Relaxed structures: amorphous Si51Sr49 oxynitride with 34% N

A learned potential made each cell by melting and quenching, and set its density. DFT then relaxed only the atoms.

A cell of the glass (N16O30Si18Sr18), relaxed in r2SCAN:
82
Lattice="10.7332 0 0 0 10.7332 0 0 0 10.7332" pbc="T T T"
O 2.811 2.652 0.126
Sr 3.196 5.15 0.053
Sr 9.366 6.366 0.207
O 0.631 0.179 0.391
Sr 10.72 2.584 0.595
O 4.476 7.111 0.666
Si 6.56 9.21 1.222
Si 7.788 1.414 1.379
O 5.533 4.937 1.398
N 7.055 7.563 1.36
O 6.289 2.204 1.521
Sr 2.619 8.373 1.453
Si 5.623 6.615 1.745
O 7.619 10.447 1.779
Sr 10.188 9.669 2.01
Sr 3.548 1.151 2.085
O 1.847 5.877 2.051
N 10.135 4.502 2.303
O 10.39 7.238 2.251
O 5.239 9.45 2.276
Si 6.056 3.672 2.427
N 8.941 1.95 2.481
Si 0.365 5.827 2.811
O 1.707 10.248 2.941
N 7.415 4.306 3.123
O 4.695 3.211 3.233
Si 8.958 3.585 3.179
N 5.224 6.862 3.39
Sr 8.268 6.997 3.668
Si 5.052 8.536 3.745
Sr 3.263 5.087 3.83
O 3.423 8.712 4.02
Si 2.342 9.959 4.414
Sr 8.02 0.004 4.488
N 0.551 5.815 4.54
O 9.634 8.909 4.584
O 3.207 0.545 4.884
N 6.084 9.133 4.903
N 9.354 3.684 5.007
O 7.184 1.962 5.211
Si 10.128 5.152 5.576
Sr 4.912 2.304 5.722
N 1.435 9.361 5.707
Si 10.48 9.306 5.936
Si 8.039 3.032 6.034
O 8.859 6.235 5.992
Sr 5.826 6.035 6.055
N 3.686 4.724 6.183
O 9.846 0.012 6.406
Sr 2.059 6.926 6.503
Si 5.971 9.107 6.611
Sr 0.314 2.1 6.733
O 6.964 4.075 6.672
O 0.105 4.864 7.054
O 4.62 8.227 7.089
N 7.354 8.33 7.229
Si 8.655 7.277 7.332
N 10.177 8.199 7.345
Sr 3.194 10.338 7.32
O 8.767 2.382 7.369
O 5.792 10.575 7.38
Si 3.738 4.297 7.808
N 4.104 2.616 8.263
Sr 8.542 10.409 8.525
N 2.097 4.129 8.647
O 8.319 6.323 8.627
Si 0.609 5.016 8.666
O 4.655 5.354 8.696
N 1.639 1.229 8.786
Sr 7.846 3.901 8.919
Si 0.225 8.15 8.936
O 1.449 9.295 9.034
N 0.93 6.613 9.126
Si 2.634 2.547 9.196
Sr 5.861 7.451 9.282
O 10.247 4.264 9.613
Sr 5.395 0.954 9.669
Si 1.701 10.716 9.947
O 9.864 8.597 10.052
O 6.277 9.626 10.433
O 8.072 1.528 10.503
O 3.211 10.472 10.575

A cell of the glass (N16O31Si19Sr17), relaxed in r2SCAN:
83
Lattice="10.7489 0 0 0 10.7489 0 0 0 10.7489" pbc="T T T"
N 4.879 2.313 0.106
Sr 4.342 9.058 0.065
Si 6.431 6.249 0.394
N 0.459 9.778 0.721
N 2.974 0.422 0.854
Sr 10.46 1.576 0.943
O 1.157 3.579 0.907
Sr 0.698 7.226 1.073
O 7.963 0.938 1.184
O 7.659 5.662 1.232
O 5.39 7.15 1.207
Si 7.134 10.275 1.182
Si 4.384 1.214 1.43
Sr 3.423 4.121 1.402
O 5.551 10.746 1.612
Sr 7.295 3.263 1.676
Si 1.851 10.142 1.698
O 2.592 8.675 2.013
O 7.764 9.309 2.31
O 2.227 5.809 2.582
O 9.494 3.034 2.677
N 4.187 2.081 2.898
O 1.283 0.033 3.135
O 10.685 6.725 3.319
Sr 4.191 6.979 3.3
Sr 8.132 7.143 3.321
O 5.081 4.58 3.361
Si 1.154 5.727 3.774
Sr 8.184 0.347 3.934
Si 5.179 3.039 3.901
N 6.788 2.503 4.064
Si 9.787 3.653 4.107
N 0.643 4.141 4.38
Sr 2.325 1.813 4.659
N 8.523 4.761 4.735
Sr 0.499 8.871 4.714
O 7.179 9.127 5.127
O 9.245 2.452 5.245
Si 7.716 3.262 5.224
N 1.87 6.112 5.311
O 4.586 2.891 5.503
O 4.374 7.432 5.76
N 9.276 7.472 5.815
O 9.421 10.138 6.015
Si 1.038 4.645 6.073
Si 9.016 5.807 6.136
Si 8.354 8.859 6.269
Si 2.95 6.923 6.368
Sr 5.288 9.731 6.487
O 2.09 8.357 6.627
O 2.119 0.229 6.656
O 6.983 3.12 6.682
N 2.082 3.567 6.845
Si 5.391 2.696 6.93
N 10.375 5.075 6.871
O 7.806 5.663 7.196
Sr 10.61 1.177 7.443
O 5.384 1.189 7.483
Sr 5.723 6.383 7.724
Si 2.209 9.68 7.664
N 3.11 6.08 7.807
N 7.492 8.873 7.782
Si 3.037 4.396 7.983
Sr 0.296 7.181 8.086
N 4.706 3.683 8.203
O 3.658 9.642 8.409
N 0.893 9.609 8.654
Sr 7.351 0.87 9.123
Sr 8.898 4.695 9.066
Sr 3.162 1.39 9.175
O 10.699 2.978 9.41
Si 7.766 8.535 9.425
O 9.655 0.348 9.544
O 2.484 4.002 9.518
O 7.106 3.229 9.645
Si 5.52 3.483 9.814
O 7.09 6.98 9.776
O 9.438 8.419 9.784
Si 10.539 9.781 9.922
O 0.348 5.576 10.001
Si 0.927 4.051 10.147
N 6.896 9.585 10.405
O 5.445 5.032 10.485

A cell of the glass (N16O30Si18Sr18), relaxed in r2SCAN:
82
Lattice="10.7332 0 0 0 10.7332 0 0 0 10.7332" pbc="T T T"
Sr 5.225 1.392 0.002
Sr 7.613 4.589 0.012
N 3.075 4.905 0.038
O 0.926 9.826 0.107
Si 8.553 1.791 0.16
Si 10.034 9.992 0.424
O 5.442 3.769 0.557
Si 1.972 0.228 0.814
O 3.53 10.26 0.755
O 7.42 0.964 0.943
O 7.544 8.032 1.004
O 9.19 2.922 1.176
O 1.157 6.458 1.217
Sr 0.92 3.461 1.574
N 5.06 7.034 1.919
O 9.642 9.741 1.935
Si 6.74 7.084 2.141
O 7.627 5.717 2.189
Sr 9.771 7.081 2.265
N 1.907 0.273 2.51
Si 3.609 10.609 2.515
Sr 4.438 4.694 2.589
N 4.72 1.159 2.651
Sr 7.004 10.371 2.826
Sr 2.209 7.359 3.372
N 4.058 9.276 3.445
Sr 8.254 3.567 3.468
Si 5.035 7.876 3.491
N 6.771 8.008 3.583
O 10.21 4.998 3.693
N 2.202 4.687 3.983
Sr 10.613 10.653 4.033
Si 4.896 1.932 4.14
O 5.909 3.204 4.11
O 10.573 8.163 4.304
O 4.323 6.84 4.513
O 9.745 2.112 4.733
Si 0.68 4.883 4.762
N 3.539 2.236 5.112
O 8.184 10.58 5.108
O 5.693 0.746 5.162
Si 2.638 3.646 5.342
Sr 8.039 8.063 5.677
O 0.562 6.191 5.817
Si 0.407 7.89 5.835
Sr 3.415 10.397 5.785
N 0.951 3.555 5.889
O 1.957 8.429 5.876
Si 7.039 0.495 6.024
Si 10.612 2.27 6.078
O 0.567 0.863 6.574
O 3.266 4.449 6.627
O 7.392 1.87 6.845
Sr 3.772 6.771 6.845
Sr 5.334 3.445 6.934
N 10.212 8.396 7.12
O 6.805 10.052 7.159
N 6.33 7.349 7.299
O 9.728 2.727 7.437
N 7.634 4.609 7.615
Si 8.169 3.027 7.92
Si 5.84 8.861 7.949
N 4.202 9.184 7.988
Sr 9.316 10.671 7.979
Sr 10.107 5.973 8.149
Si 6.792 6.03 8.314
Sr 1.658 9.121 8.435
Sr 1.898 3.124 8.706
O 4.268 2.999 9.093
N 5.36 5.538 9.135
N 7.943 2.395 9.446
N 8.031 6.64 9.402
O 1.911 6.991 9.365
O 6.577 8.996 9.505
Si 4.521 4.352 10.042
O 0.505 4.779 9.981
Si 7.832 8.108 10.12
O 9.256 8.993 10.095
Sr 4.237 7.662 10.406
O 9.771 0.722 10.484
Si 1.675 5.829 10.513
O 1.885 1.596 10.712

A cell of the glass (N14O29Si17Sr16), relaxed in r2SCAN:
76
Lattice="10.4476 0 0 0 10.4476 0 0 0 10.4476" pbc="T T T"
N 4.006 1.734 0.056
O 3.086 7.997 0.513
O 10.091 5.267 0.588
Sr 8.849 1.003 0.79
O 8.136 4.002 0.758
O 5.296 3.897 0.89
O 2.592 4.74 0.968
Si 8.397 8.343 1.25
N 7.76 6.694 1.353
Si 3.633 1.421 1.679
Si 3.904 4.269 1.735
Si 8.744 5.35 1.658
O 2.184 0.688 1.778
N 7.029 9.332 1.814
Sr 0.895 3.192 2.047
Sr 5.233 7.475 2.219
O 9.766 8.389 2.261
O 3.409 2.876 2.506
N 4.849 0.7 2.618
Si 6.434 0.032 2.861
O 4.397 5.262 2.891
O 7.51 1.309 3.006
O 10.067 1.264 3.098
N 9.289 4.898 3.161
Sr 6.516 3.7 3.564
Sr 0.974 9.852 3.561
Si 8.806 1.287 4.155
Si 4.632 0.862 4.356
Sr 9.014 7.217 4.39
O 0.905 3.825 4.482
Sr 2.664 5.639 4.517
O 6.863 5.909 4.499
N 5.951 10.186 4.549
Si 9.703 4.071 4.602
O 4.72 7.517 4.643
O 3.175 0.311 4.888
O 4.929 2.294 5.025
N 8.67 2.77 4.966
N 8.713 10.275 5.068
Si 6.026 6.917 5.373
Si 7.19 9.831 5.659
O 7.112 8.133 5.813
Sr 2.393 2.46 5.943
O 9.536 5.175 5.876
O 0.646 8.07 5.968
O 2.918 6.948 6.523
Sr 4.106 9.152 6.506
O 3.448 4.503 6.711
O 5.509 6.3 6.825
Si 1.416 7.363 7.247
O 6.804 10.342 7.153
Sr 7.304 2.441 7.288
Si 3.974 5.897 7.32
O 0.402 3.466 7.379
Si 9.996 4.926 7.458
Sr 9.589 9.446 7.674
N 0.597 6.105 7.993
O 9.305 1.281 8.138
O 1.567 1.413 8.118
Si 0.156 2.174 8.423
N 8.717 4.571 8.549
N 1.961 8.397 8.488
O 5.419 3.427 8.776
O 4.517 8.888 8.917
N 3.902 6.188 8.962
Sr 2.605 3.952 9.148
Si 3.399 7.773 9.369
Sr 6.506 5.545 9.484
Sr 6.485 9.882 9.594
Sr 2.383 0.006 9.857
N 0.041 2.803 10.024
Si 9.372 4.093 10.035
O 6.765 1.724 10.229
Si 5.418 2.609 10.172
N 8.873 8.946 10.15
Sr 0.588 7.352 10.444

A cell of the glass (N16O30Si18Sr18), relaxed in r2SCAN:
82
Lattice="10.7332 0 0 0 10.7332 0 0 0 10.7332" pbc="T T T"
O 6.016 5.408 0.139
Sr 6.647 7.775 0.51
Si 9.502 6.776 0.582
Sr 2.978 7.949 0.57
Sr 10.258 10.162 0.643
N 0.414 7.098 0.915
O 4.705 10.588 0.932
N 7.633 10.189 1.385
N 9.397 1.997 1.47
Sr 7.967 4.216 1.557
N 4.614 3.594 1.684
O 2.365 5.494 1.809
Si 6.065 10.73 1.781
O 8.483 6.896 1.88
Si 8.232 1.018 2.195
Si 0.886 6.146 2.248
N 6.534 1.569 2.294
O 2.079 2.943 2.523
Si 3.158 4.186 2.556
Sr 3.117 0.751 2.691
O 10.6 5.02 2.836
Si 5.629 2.872 2.954
N 3.131 8.764 3.076
N 0.626 10.05 3.082
O 5.645 9.805 3.213
Sr 10.699 2.681 3.616
O 6.725 3.896 3.572
O 1.066 7.164 3.598
Sr 7.775 8.655 3.63
N 8.714 0.529 3.792
Si 1.586 8.79 3.784
O 3.5 4.732 4.043
O 4.699 2.259 4.146
Si 4.379 9.164 4.129
Si 10.073 10.376 4.201
Sr 9.699 6.343 4.829
O 4.997 7.792 4.883
N 9.748 8.89 5.087
N 3.946 10.414 5.201
O 7.325 6.664 5.284
Sr 6.289 0.756 5.456
O 0.059 0.385 5.559
Sr 5.739 4.61 5.618
Sr 2.728 6.371 5.613
N 1.694 8.874 5.614
Si 6.259 7.655 6.043
O 6.848 9.163 6.113
Sr 3.052 2.283 6.193
O 0.667 3.353 6.169
Si 0.157 9.487 6.205
Si 2.959 9.81 6.439
O 0.364 5.944 6.783
O 3.687 4.503 7.125
O 7.144 3.218 7.171
Sr 9.562 1.742 7.358
Si 0.397 4.417 7.364
O 3.862 8.788 7.374
N 2.306 0.203 7.539
O 5.043 1.676 7.544
N 5.811 6.901 7.492
N 10.594 9.535 7.861
O 9.82 3.979 8.196
Sr 8.015 9.287 8.225
O 7.395 0.861 8.263
Si 6.409 2.219 8.286
Si 4.493 7.595 8.347
O 1.544 4.443 8.598
Si 3.155 4.954 8.59
Si 1.096 10.508 8.658
Sr 7.598 5.042 8.793
N 3.163 6.628 8.793
Sr 0.659 7.29 8.91
Sr 4.287 0.085 9.251
O 0.319 1.052 9.353
O 5.005 8.447 9.662
N 6.195 2.985 9.798
O 3.728 4.161 9.905
O 1.692 9.593 9.922
O 8.931 7.823 10.135
Sr 0.193 3.259 10.552
O 9.349 5.288 10.641
Si 5.167 3.99 10.719

A cell of the glass (N16O31Si19Sr17), relaxed in r2SCAN:
83
Lattice="10.7489 0 0 0 10.7489 0 0 0 10.7489" pbc="T T T"
Sr 10.151 6.226 0.292
N 3.261 0.326 0.539
O 9.662 2.318 0.458
Si 6.523 2.615 0.568
O 4.542 6.82 0.574
Sr 2.785 8.655 0.835
O 0.372 9.698 1.122
Sr 3.895 4.609 1.192
O 5.359 1.77 1.326
Sr 1.142 1.256 1.729
Sr 6.444 7.799 1.815
Si 4.33 0.511 1.859
O 7.526 2.899 1.851
Si 9.18 2.967 1.902
N 9.554 4.595 2.247
O 1.42 5.765 2.201
N 5.161 9.853 2.253
N 9.594 1.839 3.077
Si 0.172 5.022 3.108
O 1.777 8.431 3.105
Sr 7.205 0.508 3.239
N 3.645 1.289 3.347
Si 1.804 6.887 3.518
O 8.053 8.297 3.632
N 4.573 4.112 3.667
O 0.775 3.657 3.829
Sr 10.34 9.507 3.804
Sr 7.326 4.319 3.987
N 0.25 6.35 4.217
N 6.078 6.462 4.164
Si 4.594 2.553 4.316
N 3.199 6.517 4.3
Si 10.577 2.31 4.365
N 0.969 1.08 4.57
O 6.177 2.214 4.606
Si 4.609 5.575 4.604
Sr 4.319 8.803 4.556
Si 2.634 0.939 4.805
Si 7.301 7.474 4.861
O 7.916 0.008 5.422
O 8.594 6.509 5.57
O 9.814 2.796 5.723
Si 10.239 6.879 5.693
N 3.627 2.123 5.764
Sr 2.034 4.577 5.841
O 10.497 8.448 5.959
N 2.863 10.4 5.972
N 6.612 8.402 6.086
O 4.418 5.149 6.166
Si 6.933 9.981 6.458
O 5.506 0.186 6.61
Si 3.931 0.683 6.844
Sr 7.617 1.962 6.787
O 0.199 6.081 6.909
Sr 0.558 1.105 7.263
O 1.408 3.338 7.83
Sr 1.741 8.363 7.76
Sr 4.495 3.731 8.031
O 7.066 3.996 8.019
Sr 9.678 4.329 7.961
O 7.492 10.235 7.967
Sr 8.163 7.933 8.342
N 3.676 1.015 8.484
O 9.348 1.94 8.575
O 5.65 6.02 8.939
O 3.867 8.162 9.17
N 1.322 10.383 9.343
Si 1.616 3.677 9.416
Si 6.836 4.909 9.361
O 8.229 5.711 9.648
O 10.464 8.249 9.644
Sr 5.618 10.428 9.592
O 2.982 4.458 9.709
Si 2.573 0.754 9.778
Si 5.056 7.278 9.828
O 0.334 4.492 9.928
Si 8.963 1.402 10.019
O 6.391 8.21 10.091
O 1.74 2.192 10.187
O 9.367 10.599 10.202
Si 0.04 9.729 10.275
O 7.336 1.49 10.374
N 6.065 3.988 10.559
